Relaxed structures from a DFT study of randomly placed interstitial C atoms in NiAl (Pm-3m); 2.8 per 100 lattice sites, begun on the site that a learned potential chose

They can include metastable forms, forms that only their symmetry keeps from distorting, and reference structures, such as a clean host or a free molecule. Many lattices were held, and may come from another functional. Learned potentials proposed many of the starting structures, and made any amorphous part.

A periodic cell (106 Al, 6 C and 106 Ni atoms), relaxed in PBEsol with the lattice free:
218
Lattice="-0.0097 -11.5534 5.7671 2.8862 -5.768 -11.5218 14.4747 2.9005 2.8833" pbc="T T T"
Ni 2.883 -5.876 -11.166
Al 4.398 -7.265 -9.976
Al 10.145 -4.271 -9.99
Ni 2.882 -11.512 -8.591
Ni 2.89 -8.694 -8.606
Ni 2.861 -5.829 -8.616
Ni 5.785 -5.809 -8.584
Ni 8.704 -5.82 -8.581
Ni 11.56 -5.803 -8.567
Ni 5.805 -8.695 -8.542
Al 4.299 -13.005 -7.206
Al 7.216 -10.151 -7.152
Al 4.346 -10.127 -7.166
Al 10.134 -10.112 -7.164
Al 4.337 -7.235 -7.168
Al 7.248 -7.231 -7.158
Al 13.011 -7.21 -7.156
Al 4.26 -4.401 -7.166
Al 7.256 -4.337 -7.171
Al 13.005 -4.334 -7.156
Al 10.127 -7.251 -7.142
Al 10.2 -4.355 -7.14
Al 15.842 -4.361 -7.103
Ni 5.753 -14.476 -5.779
Ni 11.606 -11.511 -5.761
Ni 2.916 -8.681 -5.772
Ni 5.801 -8.658 -5.757
Ni 14.497 -8.67 -5.761
Ni 5.801 -5.724 -5.777
Ni 8.708 -5.741 -5.786
Ni 2.875 -2.913 -5.803
Ni 5.733 -2.935 -5.772
Ni 8.769 -2.881 -5.76
Ni 2.863 -14.419 -5.737
Ni 5.78 -11.636 -5.744
Ni 8.672 -11.562 -5.723
Ni 2.863 -11.504 -5.723
Ni 8.664 -8.702 -5.731
Ni 11.587 -8.684 -5.736
Ni 2.844 -5.832 -5.749
Ni 11.583 -5.795 -5.701
Ni 14.418 -5.775 -5.697
Ni 11.596 -2.862 -5.726
Ni 14.433 -2.875 -5.716
Al 4.4 -10.133 -4.354
Al 4.38 -7.162 -4.358
Al 4.294 -15.905 -4.285
Al 4.278 -12.981 -4.347
Al 7.23 -12.983 -4.314
Al 13.009 -12.987 -4.325
Al 10.186 -12.925 -4.336
Al 7.223 -10.118 -4.302
Al 10.124 -10.104 -4.314
Al 13.051 -10.099 -4.31
Al 15.935 -10.096 -4.311
Al 7.251 -7.189 -4.339
Al 10.113 -7.223 -4.317
Al 13.011 -7.241 -4.302
Al 15.896 -7.196 -4.289
Al 15.893 -4.358 -4.288
Al 1.44 -4.312 -4.336
Al 4.303 -4.335 -4.337
Al 7.256 -4.311 -4.344
Al 10.138 -4.307 -4.3
Al 12.996 -4.31 -4.293
Al 15.901 -1.454 -4.31
Al 10.138 -1.415 -4.339
Al 13.031 -1.418 -4.318
Al 7.194 -15.84 -4.242
Ni 14.371 -14.457 -2.874
Ni 2.864 -14.445 -2.873
Ni 11.582 -14.42 -2.851
Ni 14.494 -11.562 -2.881
Ni 2.909 -11.546 -2.908
Ni 5.759 -11.543 -2.865
Ni 8.702 -11.527 -2.871
Ni 11.611 -11.512 -2.868
Ni 3.23 -8.662 -2.891
Ni 11.558 -8.692 -2.908
Ni 5.798 -8.604 -2.911
Ni 8.645 -8.648 -2.902
Ni 14.481 -8.646 -2.856
Ni 11.544 -5.763 -2.891
Ni 14.403 -5.771 -2.888
Ni 2.881 -5.695 -2.869
Ni 5.801 -5.744 -2.916
Ni 8.691 -5.737 -2.902
Ni 5.765 -2.944 -2.927
Ni 14.47 -2.907 -2.871
Ni 2.882 -2.8 -2.911
Ni 8.669 -2.849 -2.876
Ni 11.553 -2.811 -2.866
Ni 5.42 -14.439 -2.824
C 7.226 -14.412 -2.828
Ni 9.03 -14.333 -2.786
Al 1.452 -10.13 -1.456
Al 7.231 -10.084 -1.469
Al 10.11 -10.085 -1.462
Al 12.925 -7.28 -1.494
Al 7.254 -7.176 -1.469
Al 10.103 -7.209 -1.468
Al 4.345 -4.306 -1.452
Al 7.231 -4.333 -1.455
Al 12.942 -4.261 -1.476
Al 1.473 -4.237 -1.473
Al 7.172 -1.525 -1.512
Al 10.098 -1.424 -1.477
Al 13.069 -1.415 -1.497
Al 4.267 -12.958 -1.418
Al 7.231 -12.967 -1.414
Al 13.033 -12.975 -1.419
Al 15.865 -12.989 -1.391
Al 10.223 -12.914 -1.384
Al 4.426 -10.101 -1.43
Al 13.034 -10.105 -1.442
Al 15.9 -10.091 -1.421
Al 1.485 -7.151 -1.438
Al 15.893 -7.19 -1.427
Al 4.401 -7.136 -1.439
Al 10.119 -4.292 -1.428
Al 15.894 -4.316 -1.428
Al 4.345 -1.463 -1.435
Al 1.499 -1.427 -1.417
Ni 2.929 -11.49 -0.056
Ni 14.077 -5.798 -0.105
Ni 14.487 0.068 -0.064
Ni 5.793 -11.59 -0.023
Ni 8.674 -11.564 -0.047
Ni 14.483 -11.55 0.026
Ni 11.591 -11.503 -0.004
Ni 11.519 -8.686 -0.02
Ni 14.428 -8.672 0.008
Ni 3.015 -8.625 -0.025
Ni 5.824 -8.568 -0.006
Ni 8.663 -8.623 -0.039
Ni 11.538 -5.784 -0.004
Ni 2.929 -5.741 -0.021
Ni 5.815 -5.748 -0.004
Ni 8.704 -5.747 -0.006
Ni 5.773 -2.951 0.025
Ni 8.618 -2.882 -0.006
Ni 2.941 -2.839 0.026
Ni 11.616 -2.821 0.025
Ni 14.445 -2.808 -0.025
Ni 8.286 -0.046 0.038
C 10.096 -0.007 -0.004
Ni 11.908 0.095 -0.014
C 15.883 -5.732 0.061
Ni 2.957 0.024 0.093
Ni 5.783 0.009 0.375
Al 1.491 -12.996 1.342
Al 7.245 -10.056 1.345
Al 7.253 -13.074 1.352
Al 4.306 -13.036 1.359
Al 1.575 -10.084 1.383
Al 4.371 -10.05 1.372
Al 10.086 -10.115 1.393
Al 13.007 -10.09 1.422
Al 15.916 -10.079 1.41
Al 12.9 -7.285 1.438
Al 1.449 -7.22 1.427
Al 4.347 -7.169 1.429
Al 7.256 -7.177 1.432
Al 10.086 -7.22 1.432
Al 10.111 -4.297 1.432
Al 12.942 -4.305 1.447
Al 1.514 -4.29 1.498
Al 4.341 -4.348 1.467
Al 7.244 -4.341 1.457
Al 10.105 -1.434 1.47
Al 13.064 -1.363 1.458
Al 10.1 1.441 1.468
Al 13.059 1.494 1.513
Al 7.194 -1.552 1.565
Al 4.334 -1.512 1.557
Ni 5.805 -11.58 2.526
Ni 2.954 -11.555 2.833
Ni 8.629 -11.555 2.766
Ni 11.564 -11.534 2.816
Ni 14.482 -11.502 2.841
Ni 5.785 -8.568 2.825
Ni 14.474 -8.63 2.843
C 14.465 -4.345 2.815
Ni 2.902 -8.679 2.851
Ni 8.644 -8.7 2.872
Ni 11.449 -8.723 2.881
Ni 2.866 -5.795 2.889
Ni 5.804 -5.75 2.903
Ni 8.679 -5.755 2.889
Ni 11.484 -5.774 2.882
Ni 8.686 -2.882 2.915
Ni 11.539 -2.807 2.867
Ni 14.503 -2.537 2.928
Ni 14.366 -6.135 2.994
Ni 5.78 -2.982 2.956
Ni 11.571 0.015 2.955
Ni 14.505 0.012 2.977
Al 13.023 -10.072 4.212
C 5.777 -11.546 4.334
Al 1.488 -10.096 4.317
Al 4.346 -10.06 4.312
Al 10.055 -10.133 4.291
Al 7.177 -10.037 4.257
Al 12.846 -7.271 4.318
Al 4.339 -7.227 4.316
Al 7.232 -7.184 4.313
Al 10.074 -7.225 4.325
Al 10.141 -4.312 4.317
Al 13.019 -4.313 4.317
Al 12.989 -1.394 4.388
Ni 14.519 -8.594 5.395
Ni 5.82 -8.592 5.748
Ni 8.615 -8.648 5.749
Ni 11.588 -5.764 5.75
Ni 14.463 -5.789 5.749
Ni 11.484 -8.681 5.762
C 14.515 -8.623 7.199
Al 12.99 -7.226 7.208

A periodic cell (106 Al, 6 C and 106 Ni atoms), relaxed in PBEsol with the lattice free:
218
Lattice="-2.8819 5.7306 -11.5996 2.8798 -11.4632 -5.8003 -14.4374 -2.8763 0.0015" pbc="T T T"
Al -4.329 -7.199 -16.031
Al -7.21 -4.3 -15.979
Al -4.351 -4.255 -16.026
Al -1.403 -4.255 -16.013
Al -10.1 -7.158 -15.944
Al -7.133 -7.16 -15.938
Al -13.053 -7.126 -15.93
Ni -2.882 -5.716 -14.829
Ni -8.647 -5.771 -14.556
Ni -5.771 -5.733 -14.55
Ni -2.869 -2.865 -14.565
Ni -11.607 -8.584 -14.525
Ni -8.606 -8.625 -14.475
Ni -14.48 -5.754 -14.491
Ni -11.547 -5.771 -14.505
Ni 0.001 -5.726 -14.536
Ni -14.441 -2.92 -14.461
Ni -11.553 -2.922 -14.459
Ni -8.677 -2.925 -14.543
Ni -5.744 -2.891 -14.543
Al -13.01 -10.015 -13.085
Al -10.167 -9.975 -13.136
Al -13.009 -7.171 -13.055
Al -10.096 -7.174 -13.079
Al -7.206 -7.156 -13.055
Al -1.412 -7.155 -13.05
Al -10.092 -4.328 -13.067
Al -7.208 -4.332 -13.09
Al -4.344 -4.3 -13.058
Al -15.873 -1.467 -13.055
Al -10.111 -1.496 -13.056
Al -7.245 -1.526 -13.128
Al -4.272 -1.509 -13.104
Al -7.281 1.346 -13.093
Al -4.271 1.354 -13.08
Al -4.363 -7.143 -13.039
C -2.88 -5.74 -13.031
Al -13.002 -4.342 -13.046
Al -1.442 -4.283 -13.045
Al -12.997 -1.461 -13.03
Al -1.463 -1.46 -13.042
Ni -5.773 -0.087 -11.918
Ni -8.613 2.807 -11.656
Ni -2.942 2.779 -11.654
Ni -11.546 -8.582 -11.626
Ni -8.674 -8.594 -11.625
Ni -5.755 -8.519 -11.57
Ni 0.028 -8.525 -11.61
Ni -14.499 -5.752 -11.598
Ni -11.529 -5.73 -11.608
Ni -8.642 -5.703 -11.623
Ni -5.823 -5.728 -11.566
Ni 0.026 -5.719 -11.588
Ni -14.454 -2.908 -11.621
Ni -11.558 -2.894 -11.605
Ni -8.611 -2.882 -11.623
Ni -5.759 -2.942 -11.623
Ni -11.526 -0.052 -11.618
Ni -8.679 -0.09 -11.64
Ni -14.473 -0.046 -11.634
Ni -2.856 -0.021 -11.597
Ni -14.789 2.84 -11.592
Ni -11.168 2.835 -11.596
Ni -5.805 2.804 -11.635
C -12.979 2.872 -11.594
Ni -2.887 -8.503 -11.526
Ni -2.914 -2.842 -11.546
Ni -2.895 -5.737 -11.233
Al -12.977 -10.007 -10.16
Al -1.448 -9.942 -10.166
Al -13.022 -7.172 -10.199
Al -10.066 -7.181 -10.22
Al -7.244 -7.171 -10.157
Al -13.036 -4.286 -10.2
Al -10.054 -4.25 -10.2
Al -13.011 -1.443 -10.185
Al -15.97 1.364 -10.154
Al -12.998 1.412 -10.166
Al -7.226 1.416 -10.153
Al -1.457 1.41 -10.158
Al -4.329 4.254 -10.239
Al -10.156 -10.004 -10.134
Al -7.225 -10.032 -10.134
Al -4.295 -9.973 -10.088
Al -4.394 -7.173 -10.06
Al -1.377 -7.153 -10.067
Al -7.211 -4.297 -10.129
Al -4.392 -4.28 -10.077
Al -1.421 -4.264 -10.075
Al -7.219 -1.494 -10.142
Al -4.329 -1.457 -10.125
Al -10.093 -1.441 -10.146
Al -1.461 -1.426 -10.134
C -5.789 -0.019 -10.11
Al -10.018 1.354 -10.116
Al -4.326 1.415 -10.145
Ni -11.525 -5.715 -9.034
Ni -14.465 0.01 -8.769
Ni -11.579 0.025 -8.767
Ni -11.558 -11.435 -8.69
Ni -11.554 -8.587 -8.735
Ni -8.699 -8.615 -8.736
Ni -5.823 -8.627 -8.682
Ni -2.881 -8.563 -8.67
Ni 0.044 -8.552 -8.668
Ni -5.824 -5.758 -8.671
Ni -8.642 -5.726 -8.728
Ni -2.904 -5.729 -8.682
Ni 0.071 -5.706 -8.682
Ni -14.435 -2.901 -8.71
Ni -11.569 -2.819 -8.716
Ni -2.924 -2.846 -8.677
Ni -0.041 -2.835 -8.686
Ni -8.61 -0.035 -8.658
Ni -2.862 -0.001 -8.668
Ni -8.576 2.844 -8.677
Ni -5.757 2.897 -8.704
Ni -2.957 2.855 -8.712
Ni -8.693 -11.461 -8.632
Ni -5.782 -11.468 -8.625
Ni -8.656 -2.856 -8.647
Ni -5.769 -2.912 -8.613
Ni -5.767 -0.037 -8.31
Al -10.157 -12.853 -7.27
Al -10.1 -7.17 -7.258
Al -7.262 -7.18 -7.253
Al -13.062 -1.456 -7.315
Al -10.135 -1.448 -7.264
Al -10.069 1.445 -7.257
Al -1.446 1.455 -7.272
Al -12.953 -9.994 -7.244
Al -10.125 -9.994 -7.246
Al -7.249 -10.034 -7.218
Al -4.339 -10.011 -7.246
Al -1.461 -9.949 -7.223
Al 1.481 -9.943 -7.206
Al -13.002 -7.159 -7.229
Al -4.359 -7.174 -7.248
Al -1.422 -7.13 -7.244
C -11.552 -5.713 -7.229
Al -7.235 -4.351 -7.216
Al -13.03 -4.289 -7.238
Al -10.095 -4.285 -7.237
Al -4.341 -4.343 -7.23
Al -1.441 -4.301 -7.245
Al -7.193 -1.551 -7.17
Al -4.278 -1.484 -7.157
Al -1.464 -1.442 -7.225
Al -7.155 1.541 -7.189
Al -4.309 1.498 -7.182
Ni -14.438 0.035 -5.851
Ni -11.904 0.019 -5.859
Ni -11.529 -11.408 -5.797
Ni -8.714 -11.418 -5.792
Ni -5.741 -11.443 -5.796
Ni -2.874 -11.437 -5.842
Ni 0.022 -11.412 -5.795
Ni -8.707 -8.563 -5.786
Ni -5.81 -8.587 -5.806
Ni -2.907 -8.564 -5.825
Ni 0.025 -8.536 -5.802
Ni -5.809 -5.797 -5.8
Ni -2.898 -5.769 -5.837
Ni 0.059 -5.726 -5.809
Ni -14.455 -2.886 -5.78
Ni -11.606 -2.859 -5.775
Ni -8.675 -2.945 -5.773
Ni -2.889 -2.944 -5.784
C -10.106 -0.01 -5.806
Ni -8.303 0.014 -5.781
Ni -2.885 0.057 -5.828
Ni -11.532 -8.604 -5.747
Ni -8.661 -5.773 -5.744
Ni -5.737 -2.949 -5.745
Ni -0.058 -2.874 -5.746
Ni -5.745 0.008 -5.75
Ni -11.546 -5.734 -5.427
Al -7.24 -10.048 -4.367
Al -4.342 -7.203 -4.364
Al -1.437 -7.167 -4.377
Al -4.368 -4.422 -4.378
Al -1.414 -4.403 -4.395
Al -4.332 -1.438 -4.359
Al -1.45 -1.421 -4.37
Al -1.414 1.52 -4.402
Al -10.109 -10.034 -4.316
Al -13.009 -7.209 -4.283
Al -10.082 -7.209 -4.251
Al -7.248 -7.205 -4.332
Al 1.461 -7.156 -4.349
Al -13.055 -4.271 -4.278
Al -10.081 -4.255 -4.281
Al -7.228 -4.337 -4.339
Al -7.164 -1.468 -4.297
Al -13.049 -1.428 -4.33
Al -10.103 -1.429 -4.331
Ni -5.824 -5.813 -2.921
Ni -2.882 -5.799 -2.897
Ni 0.04 -5.768 -2.904
Ni -11.538 -5.702 -2.865
Ni -2.883 -3.237 -2.939
Ni -5.776 -2.92 -2.932
Ni -0.022 -2.925 -2.919
Ni -14.463 -2.811 -2.897
Ni -11.568 -2.811 -2.939
Ni -8.648 -2.832 -2.925
C -2.889 -1.435 -2.918
Ni -5.757 0.058 -2.913
Ni -2.85 0.368 -2.88
Ni -8.66 -5.729 -2.849
Al -7.176 -4.359 -1.495
Al -13.07 -4.343 -1.499
Al -10.111 -4.297 -1.451
Al -7.145 -1.408 -1.494
Al -4.329 -1.428 -1.458
Al -1.452 -1.443 -1.452
Al -10.112 -1.41 -1.439
Ni -0.013 0.004 -0.045

A periodic cell (106 Al, 6 C and 106 Ni atoms), relaxed in PBEsol with the lattice free:
218
Lattice="-0.0089 -5.7406 11.5955 -8.6767 8.6093 5.8036 -11.5486 -8.6004 -2.8846" pbc="T T T"
Al -13.002 -7.142 -1.438
Al -10.142 -7.078 -1.44
Ni -11.593 -8.596 0.006
Ni -14.423 -5.755 0.008
Ni -8.599 -5.714 0.02
Ni -5.715 -2.845 0.019
Ni -11.612 -5.73 0.052
Ni -8.269 -2.966 0.095
C -10.083 -2.793 0.057
Al -4.303 1.46 1.441
Al -12.992 -7.185 1.467
Al -10.122 -7.101 1.464
Al -15.827 -4.362 1.451
Al -13.07 -4.339 1.526
Al -10.102 -4.281 1.483
Al -7.1 -4.336 1.547
Al -4.33 -4.295 1.488
Al -13.106 -1.378 1.523
Al -10.134 -1.41 1.536
Al -7.098 -1.419 1.544
Al -4.321 -1.403 1.474
Al -1.538 -1.367 1.519
Ni -11.494 -8.632 2.86
Ni -8.648 -8.595 2.901
Ni -14.43 -5.807 2.941
Ni -11.569 -5.699 2.895
Ni -8.621 -5.683 2.936
Ni -16.993 -2.927 2.893
Ni -8.585 -2.868 2.931
Ni -11.644 -2.813 2.944
Ni -11.601 0.021 2.888
Ni -8.63 -0.019 2.898
Ni -2.932 0.042 2.927
Ni -17.342 0.121 2.907
Ni -5.739 0.062 2.948
Ni -5.709 2.896 2.931
Ni -5.72 -5.742 2.956
Ni -14.474 -2.848 2.955
Ni -5.716 -2.84 2.979
Ni -2.942 -2.836 2.969
Ni -14.498 0.067 2.953
Al -12.978 -10.055 4.337
Al -10.09 -10.066 4.314
Al -12.991 -7.237 4.292
Al -10.065 -7.185 4.282
Al -7.2 -7.18 4.333
Al -13.029 -4.266 4.327
Al -10.085 -4.238 4.296
Al -10.11 -1.419 4.34
Al -10.128 1.45 4.339
Al -15.864 1.533 4.333
Al -13.009 4.315 4.344
Al -10.204 4.308 4.331
Al -7.188 4.323 4.336
Al -15.805 -4.389 4.391
Al -7.178 -4.279 4.369
Al -4.321 -4.29 4.393
Al -18.838 -1.399 4.35
Al -15.84 -1.394 4.387
Al -13.019 -1.396 4.388
Al -7.222 -1.407 4.383
Al -4.337 -1.397 4.39
Al -1.461 -1.423 4.362
Al -4.324 1.437 4.379
Al -13.008 1.469 4.354
Al -7.227 1.465 4.388
C -8.677 2.953 4.381
Ni -11.567 -5.736 5.456
Ni -11.538 -8.653 5.73
C -17.357 -1.464 5.743
Ni -11.544 -11.499 5.774
Ni -14.393 -8.605 5.8
Ni -8.69 -8.612 5.762
Ni -14.408 -5.789 5.792
Ni -8.601 -5.717 5.761
Ni -5.731 -5.74 5.785
Ni -14.383 -2.91 5.842
Ni -8.698 -2.86 5.802
Ni -11.545 -2.819 5.788
Ni -5.762 -2.813 5.801
Ni -2.883 -2.841 5.818
Ni -14.406 0.046 5.822
Ni -11.546 0.033 5.792
Ni -8.706 -0.022 5.799
Ni -5.808 0.011 5.829
Ni -2.893 -0.015 5.8
Ni -17.305 0.342 5.808
Ni -5.692 2.821 5.833
Ni -14.429 2.891 5.812
Ni -11.62 2.85 5.837
Ni -11.613 5.744 5.811
Ni -17.265 -3.254 5.934
C -7.262 5.679 5.866
Ni -9.078 5.798 5.879
Ni -8.785 2.762 6.177
Al -7.149 -7.224 7.14
Al -12.979 -10.044 7.232
Al -10.137 -10.034 7.224
Al -10.113 -7.194 7.172
Al -4.32 -7.185 7.222
Al -10.108 -4.285 7.211
Al -4.317 -4.284 7.238
Al -1.441 -4.319 7.233
Al -7.15 -4.241 7.174
Al -18.784 -1.457 7.236
Al -15.893 -1.444 7.242
Al -15.869 -7.189 7.262
Al -12.995 -7.201 7.253
C -11.537 -5.741 7.275
Al -15.814 -4.41 7.322
Al -12.998 -4.304 7.274
Al -12.987 -1.434 7.253
Al -10.134 -1.435 7.267
Al -7.244 -1.427 7.264
Al -4.337 -1.426 7.268
Al -13.013 1.43 7.277
Al -10.213 1.36 7.343
Al -7.209 1.391 7.304
Al -4.326 1.388 7.274
Al -15.844 1.493 7.304
Al -7.256 4.246 7.314
Al -10.248 4.296 7.356
Ni -8.497 -5.744 8.343
Ni -8.681 -8.595 8.588
Ni -5.733 -5.742 8.64
Ni -11.578 -14.283 8.736
Ni -11.562 -11.426 8.725
Ni -8.681 -11.409 8.686
Ni -14.433 -8.611 8.675
Ni -11.554 -8.627 8.686
Ni -5.767 -8.59 8.654
Ni -17.344 -5.759 8.728
Ni -2.888 -5.733 8.669
Ni -17.346 -2.921 8.709
Ni -14.46 -2.882 8.676
Ni -11.543 -2.874 8.735
Ni -8.697 -2.871 8.701
Ni -5.793 -2.875 8.684
Ni -2.871 -2.867 8.678
Ni -14.474 -0.027 8.674
Ni -11.594 -0.032 8.749
Ni -8.691 -0.01 8.733
Ni -5.782 0.011 8.727
Ni -8.739 2.837 8.715
Ni -5.766 2.831 8.712
Ni -8.806 5.739 8.745
Ni -14.478 -5.775 8.757
Ni -11.626 2.838 8.756
Ni -11.741 -5.759 9.074
Al -13.049 -10.06 10.129
Al -7.175 -10.029 10.09
Al -7.141 -7.175 10.129
Al -4.323 -7.155 10.123
Al -7.203 -4.31 10.136
Al -4.324 -4.306 10.108
Al -1.442 -4.288 10.132
Al -13.031 -1.456 10.136
Al -15.922 -1.447 10.124
Al -7.234 -1.447 10.136
Al -4.326 -1.439 10.117
Al -10.096 -10 10.177
Al -15.923 -7.19 10.166
Al -13.144 -7.217 10.219
Al -10.136 -7.188 10.163
C -8.663 -5.804 10.152
Al -18.796 -4.329 10.16
Al -15.932 -4.308 10.168
Al -10.11 -4.323 10.21
Al -13.107 -4.243 10.221
Al -10.114 -1.447 10.154
Al -13.022 1.403 10.164
Al -10.152 1.417 10.17
Al -7.236 1.419 10.153
Al -7.295 4.235 10.179
Al -10.161 4.291 10.182
Ni -14.487 -8.637 11.643
Ni -17.362 -5.755 11.639
Ni -14.529 -5.698 11.629
Ni -11.707 -5.72 11.627
Ni -5.705 -5.711 11.603
Ni -2.879 -5.706 11.581
Ni -17.369 -2.863 11.601
Ni -11.587 -2.859 11.588
Ni -5.752 -2.881 11.554
Ni -2.905 -2.866 11.553
Ni -14.509 -2.842 11.606
Ni -8.661 -2.85 11.614
Ni -14.453 -0.044 11.553
Ni -11.59 -0.022 11.576
Ni -8.681 0.013 11.577
Ni -5.77 -0.008 11.558
Ni -8.695 2.833 11.573
Ni -11.585 2.862 11.61
Ni -8.669 5.719 11.577
Ni -11.913 -8.623 11.688
Ni -8.577 -5.653 11.964
Al -10.223 -4.309 13.041
Al -15.915 -1.417 13.022
Al -13.03 -1.429 13.024
Al -10.169 -1.399 12.981
Al -7.179 -1.397 12.993
Al -4.332 -1.443 13.017
Al -10.133 1.442 13.027
Al -7.232 1.422 13.042
Al -15.902 -7.126 13.058
Al -18.806 -4.28 13.072
Al -15.932 -4.261 13.056
Al -13.071 -4.276 13.059
Al -7.095 -4.25 13.078
Ni -8.707 -2.854 14.161
Ni -8.704 0.025 14.404
Ni -11.633 -2.858 14.469
Ni -14.459 -2.828 14.479
Ni -11.569 -0.009 14.454
Ni -5.765 -0.031 14.475
Ni -8.678 2.865 14.526
Al -10.169 1.468 15.905
Al -7.253 1.416 15.976
